Relaxed structures from a DFT study of an As dangling bond (backed by two Ga) near the interface of Al2O3 on As-terminated GaAs(001)

They can include metastable forms and reference structures, such as a clean host or a free molecule. Learned potentials proposed many of the starting structures, and made any amorphous part.

A reaction's end (Al56As56Ga48H5O78, charge +1), relaxed in HSE06:
243
Lattice="11.3358 0 0 0 11.3358 0 -0.0883 -0.3394 31.3893" pbc="T T T"
As 9.626 3.46 0.015
As 1.103 6.496 0.247
As 3.626 3.504 0.253
As 7.563 7.331 0.295
As 0.869 0.397 0.372
H 0.04 5.443 0.511
As 10.339 10.031 0.545
As 4.864 10.155 0.737
As 6.564 0.577 0.912
Ga 8.587 5.283 1.372
Ga 11.168 2.525 1.605
Ga 5.386 2.674 1.742
Ga 2.709 5.264 1.675
Ga 0.04 8.06 1.786
Ga 5.904 8.17 1.865
Ga 2.759 11.015 1.878
Ga 8.582 10.935 2.072
As 7.083 3.97 2.984
As 4.241 6.731 3.031
As 1.323 3.845 3.141
As 9.845 6.672 3.104
As 1.442 9.474 3.232
As 4.132 1.16 3.272
As 9.947 1.162 3.28
As 7.147 9.532 3.441
Ga 5.655 5.318 4.481
Ga 11.275 5.288 4.548
Ga 8.415 2.567 4.564
Ga 2.872 8.062 4.603
Ga 0.007 10.963 4.616
Ga 2.716 2.534 4.674
Ga 8.553 8.034 4.705
Ga 5.609 11.03 4.653
As 7.059 1.109 6.02
As 4.233 3.942 5.989
As 9.86 3.916 6.023
As 1.401 6.673 5.994
As 7.032 6.67 6.036
As 4.218 9.549 6.028
As 9.943 9.538 6.045
As 1.377 1.043 6.07
Ga 5.627 2.513 7.422
Ga 11.27 2.467 7.439
Ga 0.024 8.115 7.432
Ga 5.646 8.14 7.436
Ga 8.486 10.979 7.418
Ga 2.816 5.306 7.45
Ga 8.456 5.293 7.469
Ga 2.809 10.961 7.468
As 9.902 6.726 8.845
As 7.069 9.558 8.848
As 9.883 1.047 8.878
As 4.24 1.07 8.85
As 1.384 3.871 8.853
As 7.042 3.882 8.884
As 4.226 6.737 8.873
As 1.401 9.527 8.879
Ga 2.81 2.463 10.277
Ga 8.461 2.464 10.29
Ga 5.646 5.325 10.285
Ga 11.296 5.292 10.26
Ga 2.812 8.133 10.31
Ga 8.485 8.131 10.265
Ga 11.301 10.934 10.277
Ga 5.668 11 10.263
As 1.401 1.01 11.676
As 7.084 1.045 11.738
As 4.232 3.908 11.694
As 9.842 3.923 11.7
As 1.383 6.679 11.699
As 7.093 6.708 11.721
As 9.858 9.541 11.718
As 4.247 9.589 11.679
Ga 11.26 2.435 12.994
Ga 5.692 2.534 13.095
Ga 2.799 5.279 13.141
Ga 11.245 8.055 13.077
Ga 5.688 8.19 13.055
Ga 2.85 10.982 13.136
Ga 8.455 5.298 13.235
Ga 8.481 10.959 13.194
As 1.357 3.749 14.437
As 1.366 9.466 14.419
As 9.95 1.071 14.528
As 4.285 1.165 14.512
As 4.3 6.771 14.469
As 7.046 9.505 14.612
As 7.025 3.86 14.702
As 9.909 6.7 14.662
Ga 2.792 8.105 15.839
Ga 11.23 5.021 15.909
Ga 0.113 10.954 15.865
Ga 5.654 11.05 15.919
Ga 2.797 2.477 15.983
Ga 5.479 5.297 16.031
Ga 8.611 2.477 16.061
Ga 8.539 8.182 16.112
As 1.927 6.035 17.005
As 3.627 10.137 17.072
As 9.596 10.109 17.124
As 1.845 0.582 17.374
As 3.688 4.33 17.439
As 10.139 3.601 17.549
As 7.036 6.684 17.514
As 7.151 0.884 17.605
H 6.058 1.983 17.892
H 1.494 6.354 18.417
Al 8.687 5.226 18.611
H 5.39 0.681 18.952
Al 10.179 9.789 19.359
Al 4.073 10.164 19.396
O 9.703 6.144 19.715
Al 6.383 7.421 19.727
O 4.942 0.426 19.799
O 10.96 8.294 19.994
O 5.021 8.754 19.995
O 8.614 10.061 20.117
Al 7.661 0.123 20.22
O 8.174 4.359 20.174
O 2.524 10.306 20.195
O 2.626 2.064 20.264
O 2.249 7.502 20.276
Al 1.441 0.592 20.44
O 5.462 3.281 20.422
O 0.08 10.646 20.431
O 5.134 6.291 20.487
Al 1.204 9.067 20.463
O 8.37 1.68 20.558
Al 4.308 1.936 20.58
O 0.237 1.991 20.635
O 0.339 4.676 20.643
Al 7.241 3.081 20.818
O 2.84 4.711 20.848
Al 1.546 5.937 20.83
Al 3.946 7.572 20.757
O 7.719 7.784 20.81
Al 9.588 7.449 20.944
Al 1.483 3.309 20.982
Al 9.866 4.799 20.955
Al 4.592 4.742 21.163
Al 10.021 1.724 21.37
Al 7.882 9.227 21.907
O 7.264 10.956 21.999
O 9.704 3.326 22.121
O 9.717 6.087 22.199
O 9.612 8.888 22.195
O 1.067 9.065 22.225
O 1.776 0.645 22.291
O 4.397 1.705 22.313
Al 10.924 10.123 22.417
O 10.149 0.412 22.512
O 1.315 6.383 22.543
O 3.768 7.737 22.485
O 7.01 2.896 22.579
O 1.458 3.461 22.913
O 4.857 4.524 22.866
O 4.186 10.28 22.859
Al 3.406 0.398 23.019
Al 2.072 7.911 23.066
O 6.679 8.59 23.195
Al 4.934 8.852 23.297
Al 5.443 2.618 23.433
Al 8.552 3.095 23.441
Al 1.347 1.812 23.597
Al 7.526 0.248 23.689
Al 1.292 5.075 23.74
Al 9.518 5.956 23.928
O 8.636 1.563 24.214
O 11.196 10.344 24.214
O 6.016 0.929 24.316
O 8.454 4.539 24.377
O 2.757 1.144 24.491
O 8.727 7.415 24.472
O 8.642 10.429 24.522
Al 10.043 0.425 24.559
O -0.031 1.805 24.633
Al 4.601 5.06 24.606
O 2.76 5.621 24.595
O 11.08 5.387 24.671
O 2.061 8.506 24.704
Al 6.735 7.696 24.844
O 4.973 3.321 24.948
O 6.268 5.964 25.032
O 4.928 8.28 24.956
Al 9.11 8.916 25.342
Al 0.776 9.541 25.427
Al 3.478 9.026 25.838
Al 7.479 4.922 25.855
O 4.251 10.62 25.91
Al 5.621 0.381 25.973
Al 2.868 0.564 26.186
O 7.572 8.554 26.274
O 10.72 8.766 26.3
Al -0.019 1.987 26.426
Al 2.738 6.038 26.394
O 1.93 10.361 26.408
O 10.294 0.514 26.5
O 4.147 5.032 26.475
Al 10.815 5.136 26.519
O 8.977 5.634 26.608
Al 4.738 3.386 26.729
O 4.468 1.523 26.825
O 1.72 1.887 26.805
O 6.988 0.082 26.914
O 10.605 3.474 26.968
O 6.549 3.848 26.967
O 1.144 5.615 26.96
O 3.179 7.687 26.976
Al 7.713 8.405 27.997
Al 11.11 8.68 28.122
Al 10.328 0.306 28.273
O 3.762 3.154 28.412
Al 8.825 5.663 28.388
O 7.411 6.741 28.48
Al 6.941 0.137 28.631
Al 1.749 2.37 28.553
O 10.552 5.522 28.622
O 9.403 8.598 28.629
Al 4.453 1.399 28.741
O 11.216 1.767 28.678
Al 6.808 3.579 28.74
O 1.045 7.622 28.683
O 0.195 10.338 28.659
Al 2.965 7.711 28.769
O 8.473 4.037 28.88
Al 1.052 5.741 28.902
O 5.143 -0.239 28.981
O 2.668 0.891 29.049
O 6.236 1.934 28.982
Al 10.552 3.533 29.045
O 8.801 0.01 29.104
O 1.066 3.894 29.128
O 2.916 5.898 29.064
O 7.106 9.542 29.217
O 4.838 7.794 29.3
O 5.66 4.866 29.404
O 2.945 9.434 29.373
Al 1.754 10.75 29.547
Al 3.906 4.488 29.632
Al 6.106 6.577 29.744
Al 4.76 9.553 29.738
Al 8.792 9.73 29.964
H 6.848 0.41 30.845

A reaction's end (Al56As56Ga48H5O78, charge +1), relaxed in HSE06:
243
Lattice="11.3358 0 0 0 11.3358 0 -0.0883 -0.3394 31.3893" pbc="T T T"
As 9.62 3.467 0.027
As 3.623 3.514 0.263
As 1.1 6.505 0.255
As 7.553 7.333 0.303
As 0.861 0.398 0.38
H 0.037 5.452 0.52
As 10.333 10.033 0.553
As 4.856 10.158 0.743
As 6.556 0.581 0.919
Ga 8.58 5.29 1.379
Ga 11.162 2.531 1.612
Ga 5.38 2.681 1.748
Ga 2.704 5.273 1.681
Ga 0.035 8.066 1.794
Ga 5.897 8.175 1.87
Ga 2.752 11.02 1.885
Ga 8.574 10.941 2.076
As 7.075 3.978 2.993
As 4.233 6.74 3.04
As 1.316 3.853 3.146
As 9.837 6.681 3.112
As 1.433 9.483 3.243
As 4.125 1.167 3.278
As 9.939 1.168 3.284
As 7.139 9.538 3.445
Ga 5.646 5.327 4.487
Ga 8.409 2.574 4.567
Ga 11.268 5.296 4.551
Ga 2.865 8.072 4.61
Ga -0.004 10.974 4.624
Ga 2.708 2.544 4.677
Ga 8.544 8.043 4.71
Ga 5.603 11.037 4.654
As 7.053 1.115 6.022
As 9.851 3.926 6.026
As 4.222 3.953 5.995
As 1.391 6.683 5.997
As 7.021 6.683 6.042
As 4.211 9.561 6.033
As 1.367 1.057 6.076
As 9.929 9.551 6.052
Ga 5.619 2.519 7.416
Ga 11.262 2.484 7.444
Ga 0.012 8.128 7.429
Ga 5.636 8.153 7.442
Ga 8.474 10.991 7.43
Ga 2.804 5.32 7.456
Ga 8.447 5.304 7.468
Ga 2.802 10.976 7.467
As 4.231 1.087 8.849
As 9.892 6.74 8.842
As 9.874 1.065 8.886
As 1.37 3.89 8.865
As 7.031 3.888 8.876
As 4.211 6.754 8.879
As 1.39 9.542 8.871
As 7.052 9.572 8.862
Ga 2.809 2.484 10.276
Ga 8.447 2.483 10.293
Ga 5.632 5.327 10.271
Ga 11.281 5.318 10.269
Ga 8.475 8.138 10.266
Ga 2.792 8.155 10.31
Ga 5.646 11.016 10.273
Ga 11.304 10.953 10.271
As 1.415 1.021 11.671
As 7.065 1.066 11.737
As 4.217 3.935 11.7
As 9.824 3.95 11.705
As 1.368 6.708 11.713
As 7.082 6.696 11.705
As 4.208 9.612 11.693
As 9.865 9.551 11.703
Ga 11.284 2.47 12.954
Ga 5.646 8.158 13.004
Ga 5.675 2.559 13.097
Ga 11.242 8.092 13.097
Ga 2.788 5.313 13.152
Ga 2.835 11.012 13.186
Ga 8.483 10.965 13.156
Ga 8.426 5.307 13.258
As 1.34 3.78 14.43
As 9.933 1.129 14.456
As 4.297 1.192 14.543
As 4.267 6.817 14.493
As 1.318 9.512 14.494
As 7 9.501 14.513
As 7.003 3.861 14.722
As 9.885 6.743 14.672
Ga 11.199 5.041 15.905
Ga 2.813 8.202 15.907
Ga 0.071 11.109 15.856
Ga 5.733 11.063 15.9
Ga 2.776 2.518 15.986
Ga 5.444 5.312 16.03
Ga 8.393 8.177 16.047
Ga 8.565 2.406 16.063
As 1.877 6.11 16.984
As 9.461 10.166 17.139
As 3.701 10.226 17.151
As 7.594 0.474 17.445
As 1.844 0.619 17.396
As 3.612 4.403 17.436
As 10.125 3.577 17.509
As 7.028 6.659 17.528
H 5.542 1.984 17.663
H 5.338 2.657 17.929
H 1.41 6.385 18.393
Al 8.709 5.2 18.607
Al 10.01 9.883 19.471
Al 4.244 10.273 19.507
O 9.749 6.112 19.701
Al 6.381 7.398 19.747
O 10.875 8.363 19.902
O 5.053 8.733 20.012
O 5.345 0.312 20.066
O 8.195 4.339 20.165
O 2.215 7.484 20.244
O 8.404 10.129 20.165
O 2.571 10.314 20.175
O 2.735 1.982 20.28
Al 7.27 0.115 20.351
Al 1.485 0.575 20.446
O 5.488 3.257 20.441
Al 1.178 9.08 20.393
O 0.066 10.668 20.396
O 5.115 6.265 20.47
O 8.241 1.603 20.567
Al 4.453 1.8 20.596
O 0.263 1.964 20.626
O 0.362 4.63 20.641
Al 3.926 7.562 20.714
O 2.849 4.675 20.834
Al 1.558 5.9 20.825
O 7.742 7.748 20.8
Al 7.256 3.08 20.85
Al 9.894 4.763 20.945
Al 9.589 7.424 20.917
Al 1.538 3.264 20.972
Al 4.597 4.703 21.165
Al 9.986 1.665 21.305
Al 7.872 9.22 21.903
O 9.684 3.269 22.076
O 9.617 8.895 22.142
O 7.209 10.909 22.15
O 9.74 6.064 22.182
O 1.046 9.048 22.163
O 1.781 0.621 22.301
O 4.412 1.696 22.359
O 3.755 7.731 22.445
Al 10.93 10.12 22.419
O 10.145 0.396 22.496
O 1.328 6.367 22.532
O 7.016 2.906 22.616
O 1.478 3.441 22.908
O 4.859 4.528 22.873
O 4.164 10.252 22.916
Al 3.416 0.39 23.039
Al 2.065 7.918 23.027
O 6.676 8.515 23.178
Al 4.935 8.815 23.28
Al 8.575 3.062 23.442
Al 5.455 2.605 23.466
Al 1.35 1.796 23.595
Al 1.31 5.059 23.731
Al 7.524 0.224 23.779
Al 9.537 5.938 23.914
O 8.651 1.544 24.243
O 11.214 10.335 24.204
O 6.023 0.941 24.378
O 8.489 4.515 24.375
O 2.75 1.13 24.507
O 8.755 7.399 24.462
Al 10.056 0.408 24.572
O -0.028 1.794 24.633
Al 4.604 5.053 24.609
O 2.765 5.603 24.601
O 8.669 10.408 24.571
O 11.097 5.369 24.663
O 2.06 8.497 24.674
Al 6.734 7.667 24.836
O 4.925 8.249 24.946
O 4.954 3.318 24.962
O 6.284 5.937 25.032
Al 9.117 8.883 25.361
Al 0.782 9.522 25.419
Al 7.497 4.897 25.848
Al 3.481 9.011 25.82
O 4.253 10.602 25.939
Al 5.612 0.37 26.011
Al 2.864 0.547 26.197
O 7.572 8.517 26.273
O 10.731 8.75 26.301
Al -0.012 1.98 26.422
Al 2.739 6.029 26.393
O 1.928 10.342 26.405
O 10.309 0.507 26.512
O 4.156 5.037 26.49
Al 10.823 5.122 26.508
O 8.988 5.621 26.608
Al 4.736 3.385 26.739
O 4.462 1.514 26.845
O 1.718 1.869 26.824
O 6.99 0.055 26.932
O 10.615 3.465 26.972
O 6.557 3.835 26.967
O 1.144 5.609 26.964
O 3.169 7.683 26.969
Al 7.712 8.398 28.001
Al 11.116 8.678 28.123
Al 10.332 0.305 28.284
O 3.766 3.152 28.423
Al 8.831 5.653 28.387
O 7.421 6.733 28.491
Al 6.944 0.13 28.648
Al 1.74 2.36 28.568
O 10.554 5.513 28.638
O 9.406 8.599 28.624
O 11.213 1.766 28.706
Al 6.812 3.572 28.741
O 1.045 7.617 28.686
O 0.198 10.335 28.669
Al 4.452 1.396 28.754
Al 2.964 7.708 28.765
O 8.479 4.026 28.881
Al 1.053 5.737 28.903
O 5.144 -0.242 28.997
O 6.239 1.928 28.99
O 8.804 0.007 29.116
O 2.668 0.888 29.071
Al 10.553 3.533 29.057
O 1.069 3.892 29.139
O 2.916 5.897 29.071
O 7.11 9.535 29.225
O 4.841 7.792 29.296
O 5.664 4.861 29.406
O 2.944 9.428 29.38
Al 3.908 4.489 29.635
Al 1.754 10.745 29.559
Al 6.107 6.573 29.745
Al 4.756 9.547 29.744
Al 8.797 9.724 29.964
H 6.842 0.415 30.853
